Relaxed structures from a DFT study of cyclo[C(CH2CH3)(SiI3)CHCHCHCH] adsorbed on Ni-terminated δ-Ni2Si(100) (axes b < a < c)

They can include metastable forms and reference structures, such as a clean host or a free molecule. Learned potentials proposed many of the starting structures, and made any amorphous part.

A slab (C7H9I3Ni72Si37), relaxed in rev-vdW-DF2 with the first 48 atoms held:
128
Lattice="13.1821 0 0 -5.6624 11.904 0 0 0 25" pbc="T T F"
Ni -0.02 1.707 6
Ni 10.021 3.691 6
Ni 6.881 5.675 6
Ni 3.74 7.659 6
Ni 0.599 9.643 6
Ni -2.542 11.627 6
Ni 4.464 1.849 6.646
Ni 1.323 3.833 6.646
Ni -1.818 5.817 6.646
Ni 8.223 7.801 6.646
Ni 5.083 9.785 6.646
Ni 1.942 11.769 6.646
Si 8.826 1.8 6.872
Si 5.686 3.784 6.872
Si 2.545 5.768 6.872
Si -0.596 7.752 6.872
Si -3.737 9.736 6.872
Si 6.305 11.72 6.872
Si 2.235 1.8 7.232
Si -0.905 3.784 7.232
Si 9.136 5.768 7.232
Si 5.995 7.752 7.232
Si 2.854 9.736 7.232
Si -0.286 11.72 7.232
Ni 11.055 1.849 7.459
Ni 7.914 3.833 7.459
Ni 4.773 5.817 7.459
Ni 1.632 7.801 7.459
Ni -1.508 9.785 7.459
Ni -4.649 11.769 7.459
Ni 6.571 1.707 8.104
Ni 3.43 3.691 8.104
Ni 0.289 5.675 8.104
Ni -2.851 7.659 8.104
Ni 7.19 9.643 8.104
Ni 4.049 11.627 8.104
Ni 3.47 0.277 8.508
Ni 0.33 2.261 8.508
Ni 10.371 4.245 8.508
Ni 7.23 6.229 8.508
Ni 4.09 8.213 8.508
Ni 0.949 10.197 8.508
Ni 12.169 0.135 9.154
Ni 9.028 2.119 9.154
Ni 5.887 4.103 9.154
Ni 2.747 6.087 9.154
Ni -0.394 8.071 9.154
Ni -3.535 10.055 9.154
Si 7.81 0.199 9.329
Si 4.662 2.168 9.316
Si 1.522 4.153 9.347
Si 5.296 10.104 9.321
Si -1.621 6.148 9.357
Si 8.434 8.118 9.376
Si 8.118 4.133 9.695
Si 1.188 0.142 9.793
Si 11.217 2.151 9.78
Si 4.963 6.101 9.779
Si 1.808 8.09 9.788
Si -1.327 10.075 9.789
Ni 5.574 0.128 9.915
Ni 2.412 2.08 9.919
Ni -0.727 4.079 9.887
Ni 6.183 8.028 9.924
Ni 3.052 10.056 9.886
Ni 9.315 6.05 9.958
Ni 3.712 4.214 10.501
Ni 0.608 6.185 10.528
Ni -2.526 8.172 10.537
Ni 7.523 10.136 10.53
Ni 10.083 0.298 10.652
Ni 7.008 2.31 10.698
Ni -0.065 1.733 11.037
Ni 3.755 7.713 11.032
Ni 0.63 9.706 11.047
Ni 9.886 3.627 11.129
Ni 6.955 5.572 11.087
Ni -2.503 11.677 11.051
Ni 4.49 1.803 11.538
Ni 5.06 9.748 11.533
Ni 1.3 3.774 11.575
Ni -1.871 5.753 11.573
Ni 8.182 7.729 11.602
Ni 1.914 11.781 11.553
Si 5.671 3.733 11.975
Si 2.239 1.756 12.246
Si -0.935 3.762 12.16
Ni 4.725 5.787 12.156
Ni 1.584 7.75 12.21
Ni -1.535 9.736 12.211
Si 2.81 9.693 12.161
Si 6.242 11.628 12.21
Ni -4.673 11.722 12.198
Si 8.775 1.712 12.265
Si 2.468 5.667 12.322
Si 9.112 5.692 12.294
Si -0.674 7.636 12.304
Si 5.967 7.714 12.252
Si -3.802 9.627 12.318
Si -0.29 11.687 12.252
Ni 11.044 1.826 12.518
Ni 3.438 3.629 12.827
Ni 7.925 3.795 12.858
Ni 0.239 5.602 12.887
Ni -2.896 7.586 12.898
Ni 7.138 9.589 12.883
Ni 3.982 11.512 12.96
Ni 6.536 1.629 13.108
C 6.75 4.025 14.547
H 6.303 5.018 14.472
H 4.85 2.794 14.729
C 5.943 2.788 14.684
I 11.611 2.433 14.974
C 8.066 3.76 14.991
C 6.769 1.757 15.195
H 8.754 4.551 15.299
I 3.72 10.949 15.391
H 6.367 0.86 15.67
C 7.987 2.461 15.799
Si 9.607 1.431 16.088
H 6.374 4.684 17
H 5.423 3.187 17.18
C 7.597 2.878 17.284
C 6.333 3.709 17.503
H 8.451 3.429 17.711
H 7.506 1.951 17.875
I 10.389 1.256 18.463
H 6.238 3.9 18.583

A slab (C7H9I3Ni72Si37), relaxed in rev-vdW-DF2 with the first 48 atoms held:
128
Lattice="13.1821 0 0 -5.6624 11.904 0 0 0 25" pbc="T T F"
Ni -0.02 1.707 6
Ni 10.021 3.691 6
Ni 6.881 5.675 6
Ni 3.74 7.659 6
Ni 0.599 9.643 6
Ni -2.542 11.627 6
Ni 4.464 1.849 6.646
Ni 1.323 3.833 6.646
Ni -1.818 5.817 6.646
Ni 8.223 7.801 6.646
Ni 5.083 9.785 6.646
Ni 1.942 11.769 6.646
Si 8.826 1.8 6.872
Si 5.686 3.784 6.872
Si 2.545 5.768 6.872
Si -0.596 7.752 6.872
Si -3.737 9.736 6.872
Si 6.305 11.72 6.872
Si 2.235 1.8 7.232
Si -0.905 3.784 7.232
Si 9.136 5.768 7.232
Si 5.995 7.752 7.232
Si 2.854 9.736 7.232
Si -0.286 11.72 7.232
Ni 11.055 1.849 7.459
Ni 7.914 3.833 7.459
Ni 4.773 5.817 7.459
Ni 1.632 7.801 7.459
Ni -1.508 9.785 7.459
Ni -4.649 11.769 7.459
Ni 6.571 1.707 8.104
Ni 3.43 3.691 8.104
Ni 0.289 5.675 8.104
Ni -2.851 7.659 8.104
Ni 7.19 9.643 8.104
Ni 4.049 11.627 8.104
Ni 3.47 0.277 8.508
Ni 0.33 2.261 8.508
Ni 10.371 4.245 8.508
Ni 7.23 6.229 8.508
Ni 4.09 8.213 8.508
Ni 0.949 10.197 8.508
Ni 12.169 0.135 9.154
Ni 9.028 2.119 9.154
Ni 5.887 4.103 9.154
Ni 2.747 6.087 9.154
Ni -0.394 8.071 9.154
Ni -3.535 10.055 9.154
Si 7.8 0.174 9.266
Si 4.656 2.175 9.36
Si 1.526 4.154 9.361
Si -1.614 6.139 9.353
Si 8.426 8.123 9.362
Si 5.295 10.099 9.361
Si 1.188 0.144 9.79
Si 11.243 2.127 9.782
Si 8.084 4.122 9.782
Si 4.951 6.095 9.79
Si 1.813 8.076 9.788
Si -1.338 10.066 9.788
Ni 5.551 0.108 9.895
Ni 2.418 2.09 9.932
Ni -0.722 4.077 9.927
Ni 9.322 6.059 9.927
Ni 6.179 8.041 9.932
Ni 3.044 10.019 9.895
Ni 3.753 4.203 10.54
Ni 0.618 6.189 10.539
Ni -2.529 8.177 10.54
Ni 7.513 10.155 10.54
Ni 10.066 0.201 10.569
Ni 6.85 2.233 10.569
Ni 0.016 1.762 11.039
Ni 10.054 3.745 11.033
Ni 6.915 5.732 11.039
Ni 3.784 7.707 11.047
Ni 0.622 9.681 11.035
Ni -2.518 11.687 11.046
Ni 1.92 11.733 11.46
Ni 4.484 1.807 11.607
Ni 1.31 3.808 11.593
Ni -1.825 5.807 11.584
Ni 8.206 7.78 11.594
Ni 5.035 9.787 11.608
Si 8.8 1.759 11.906
Ni 11.051 1.827 12.217
Ni 7.893 3.82 12.218
Ni 4.767 5.768 12.213
Ni 1.625 7.77 12.2
Ni -1.535 9.766 12.205
Si 2.832 9.75 12.222
Ni -4.691 11.742 12.213
Si -0.268 11.705 12.222
Si 2.237 1.774 12.258
Si 5.641 3.664 12.308
Si -0.916 3.778 12.258
Si 2.503 5.685 12.305
Si 9.135 5.756 12.258
Si -0.639 7.687 12.289
Si 5.971 7.743 12.259
Si -3.793 9.662 12.313
Si 6.217 11.63 12.306
Ni 3.41 3.639 12.903
Ni 0.266 5.641 12.905
Ni -2.872 7.623 12.909
Ni 7.151 9.604 12.904
Ni 6.7 1.599 13.014
Ni 3.901 11.701 13.016
H 0.939 10.343 14.048
C 9.277 1.127 14.666
C 8.017 1.912 14.659
H 10.243 1.611 14.824
H 8.025 2.992 14.817
C 6.949 1.052 15.011
C 3.315 11.69 15.011
C 1.023 10.376 15.148
H 0.964 8.222 15.158
H 6.002 1.407 15.43
H 2.602 8.873 15.356
H 4.058 11.005 15.429
C 1.863 11.62 15.443
H -0.003 10.539 15.517
C 1.547 9.028 15.632
H 1.458 8.904 16.72
Si 2.006 11.863 17.41
I 8.478 2.203 18.066
I -0.24 11.565 18.399
I 3.596 10.284 18.47

A slab (C7H9I3Ni72Si37), relaxed in rev-vdW-DF2 with the first 48 atoms held:
128
Lattice="13.1821 0 0 -5.6624 11.904 0 0 0 25" pbc="T T F"
Ni -0.02 1.707 6
Ni 10.021 3.691 6
Ni 6.881 5.675 6
Ni 3.74 7.659 6
Ni 0.599 9.643 6
Ni -2.542 11.627 6
Ni 4.464 1.849 6.646
Ni 1.323 3.833 6.646
Ni -1.818 5.817 6.646
Ni 8.223 7.801 6.646
Ni 5.083 9.785 6.646
Ni 1.942 11.769 6.646
Si 8.826 1.8 6.872
Si 5.686 3.784 6.872
Si 2.545 5.768 6.872
Si -0.596 7.752 6.872
Si -3.737 9.736 6.872
Si 6.305 11.72 6.872
Si 2.235 1.8 7.232
Si -0.905 3.784 7.232
Si 9.136 5.768 7.232
Si 5.995 7.752 7.232
Si 2.854 9.736 7.232
Si -0.286 11.72 7.232
Ni 11.055 1.849 7.459
Ni 7.914 3.833 7.459
Ni 4.773 5.817 7.459
Ni 1.632 7.801 7.459
Ni -1.508 9.785 7.459
Ni -4.649 11.769 7.459
Ni 6.571 1.707 8.104
Ni 3.43 3.691 8.104
Ni 0.289 5.675 8.104
Ni -2.851 7.659 8.104
Ni 7.19 9.643 8.104
Ni 4.049 11.627 8.104
Ni 3.47 0.277 8.508
Ni 0.33 2.261 8.508
Ni 10.371 4.245 8.508
Ni 7.23 6.229 8.508
Ni 4.09 8.213 8.508
Ni 0.949 10.197 8.508
Ni 12.169 0.135 9.154
Ni 9.028 2.119 9.154
Ni 5.887 4.103 9.154
Ni 2.747 6.087 9.154
Ni -0.394 8.071 9.154
Ni -3.535 10.055 9.154
Si 1.529 4.145 9.345
Si -1.607 6.137 9.31
Si 8.42 8.133 9.305
Si 7.809 0.189 9.358
Si 4.667 2.172 9.355
Si 5.28 10.111 9.355
Si -1.324 10.078 9.715
Si 1.204 0.139 9.803
Si 11.231 2.124 9.791
Si 8.096 4.123 9.786
Si 4.956 6.095 9.787
Si 1.804 8.086 9.787
Ni 5.559 0.108 9.913
Ni 2.417 2.079 9.931
Ni -0.724 4.065 9.912
Ni 9.341 6.096 9.875
Ni 6.171 8.046 9.905
Ni 3.03 10.023 9.927
Ni 10.028 0.238 10.54
Ni 6.892 2.22 10.531
Ni 3.763 4.196 10.529
Ni 7.498 10.165 10.528
Ni 0.614 6.163 10.559
Ni -2.476 8.276 10.714
Ni 10.05 3.741 11.044
Ni 3.779 7.703 11.039
Ni 0.52 9.672 11.049
Ni 0.008 1.74 11.052
Ni 6.931 5.739 11.051
Ni -2.482 11.525 11.098
Ni -1.839 5.809 11.531
Ni 8.238 7.798 11.514
Ni 4.416 1.801 11.579
Ni 1.283 3.803 11.574
Ni 5.064 9.764 11.583
Ni 1.914 11.717 11.582
Si 9.126 5.723 12.148
Ni 11.024 1.822 12.213
Si -0.932 3.789 12.245
Ni 7.875 3.786 12.203
Si 2.502 5.685 12.184
Ni 4.768 5.772 12.21
Si -0.665 7.678 12.157
Si 6 7.733 12.229
Ni 1.613 7.785 12.173
Ni -4.665 11.717 12.222
Si -0.315 11.689 12.209
Si 8.76 1.705 12.31
Si 2.206 1.765 12.259
Si 5.616 3.673 12.315
Si -3.751 9.634 12.263
Si 2.838 9.714 12.26
Si 6.252 11.644 12.314
Ni -1.495 9.731 12.691
Ni 6.526 1.639 12.893
Ni 3.379 3.644 12.883
Ni 7.178 9.592 12.873
Ni 4.017 11.579 12.907
Ni 0.255 5.671 12.952
Ni -2.924 7.514 13.129
H 8.011 6.661 14.282
C 9.046 6.652 14.636
C -3.479 7.832 15.097
H -3.965 8.81 15.091
I -0.592 10.148 15.08
H 9.302 4.47 15.194
C 9.567 5.509 15.398
I 0.611 6.077 15.405
Si -0.848 7.946 16.294
C -2.803 5.947 16.383
C -2.7 7.446 16.353
H 7.762 8.321 16.915
H -2.288 5.325 17.117
H -3.157 9.218 17.548
C -3.344 8.131 17.602
C 8.336 7.872 17.737
H 8.117 6.795 17.757
H -2.828 7.766 18.503
I 0.154 8.328 18.535
H 7.973 8.31 18.677

A slab (C7H9I3Ni72Si37), relaxed in rev-vdW-DF2 with the first 48 atoms held:
128
Lattice="13.1821 0 0 -5.6624 11.904 0 0 0 25" pbc="T T F"
Ni -0.02 1.707 6
Ni 10.021 3.691 6
Ni 6.881 5.675 6
Ni 3.74 7.659 6
Ni 0.599 9.643 6
Ni -2.542 11.627 6
Ni 4.464 1.849 6.646
Ni 1.323 3.833 6.646
Ni -1.818 5.817 6.646
Ni 8.223 7.801 6.646
Ni 5.083 9.785 6.646
Ni 1.942 11.769 6.646
Si 8.826 1.8 6.872
Si 5.686 3.784 6.872
Si 2.545 5.768 6.872
Si -0.596 7.752 6.872
Si -3.737 9.736 6.872
Si 6.305 11.72 6.872
Si 2.235 1.8 7.232
Si -0.905 3.784 7.232
Si 9.136 5.768 7.232
Si 5.995 7.752 7.232
Si 2.854 9.736 7.232
Si -0.286 11.72 7.232
Ni 11.055 1.849 7.459
Ni 7.914 3.833 7.459
Ni 4.773 5.817 7.459
Ni 1.632 7.801 7.459
Ni -1.508 9.785 7.459
Ni -4.649 11.769 7.459
Ni 6.571 1.707 8.104
Ni 3.43 3.691 8.104
Ni 0.289 5.675 8.104
Ni -2.851 7.659 8.104
Ni 7.19 9.643 8.104
Ni 4.049 11.627 8.104
Ni 3.47 0.277 8.508
Ni 0.33 2.261 8.508
Ni 10.371 4.245 8.508
Ni 7.23 6.229 8.508
Ni 4.09 8.213 8.508
Ni 0.949 10.197 8.508
Ni 12.169 0.135 9.154
Ni 9.028 2.119 9.154
Ni 5.887 4.103 9.154
Ni 2.747 6.087 9.154
Ni -0.394 8.071 9.154
Ni -3.535 10.055 9.154
Si 7.813 0.181 9.337
Si 4.665 2.169 9.316
Si 1.519 4.156 9.333
Si -1.618 6.139 9.355
Si 8.426 8.123 9.359
Si 5.288 10.105 9.359
Si 1.187 0.143 9.79
Si 11.232 2.128 9.787
Si 8.09 4.109 9.786
Si 4.947 6.095 9.786
Si 1.81 8.082 9.786
Si -1.331 10.062 9.786
Ni 5.562 0.105 9.896
Ni 2.416 2.09 9.9
Ni -0.726 4.074 9.922
Ni 9.317 6.056 9.926
Ni 6.178 8.041 9.928
Ni 3.041 10.023 9.924
Ni 10.041 0.234 10.534
Ni 0.609 6.193 10.532
Ni -2.528 8.169 10.536
Ni 7.515 10.158 10.541
Ni 6.895 2.201 10.578
Ni 3.737 4.195 10.575
Ni 0.006 1.755 11.045
Ni 10.054 3.738 11.041
Ni 6.915 5.73 11.035
Ni 3.771 7.712 11.04
Ni 0.636 9.691 11.043
Ni -2.513 11.674 11.042
Ni 4.447 1.824 11.537
Ni 1.311 3.8 11.559
Ni -1.834 5.79 11.586
Ni 8.211 7.782 11.591
Ni 5.07 9.764 11.591
Ni 1.918 11.746 11.565
Si 8.769 1.72 12.24
Si 2.228 1.778 12.214
Ni 11.031 1.814 12.215
Si 5.638 3.706 12.178
Ni 7.902 3.815 12.205
Si 2.496 5.68 12.233
Ni 4.761 5.798 12.203
Ni 1.614 7.766 12.213
Ni -1.526 9.747 12.193
Ni -4.673 11.737 12.217
Si -0.301 11.713 12.206
Si -0.912 3.76 12.251
Si 9.13 5.757 12.258
Si -0.645 7.663 12.301
Si 5.989 7.742 12.259
Si -3.785 9.659 12.317
Si 2.839 9.72 12.254
Si 6.252 11.637 12.33
Ni 0.271 5.622 12.891
Ni -2.874 7.618 12.909
Ni 7.166 9.601 12.918
Ni 4.009 11.589 12.896
Ni 6.529 1.68 12.974
Ni 3.421 3.635 12.965
H 3.104 0.061 14.589
H -0.812 9.964 14.778
I 6.794 1.68 15.489
I 3.336 3.87 15.461
C -2.014 11.654 15.481
C -1.131 10.621 15.591
H -4.553 10.891 16.433
H 1.619 1.44 16.558
Si 4.584 2.002 16.665
C 3.503 0.403 16.813
C -0.672 10.526 16.96
C 2.079 0.746 17.281
H 0.05 9.797 17.325
C -4.449 11.393 17.406
C -1.282 11.492 17.706
H -5.454 11.659 17.762
H -4.011 10.676 18.114
H 2.127 1.274 18.248
H -1.163 11.677 18.772
I 5.027 3.003 18.894
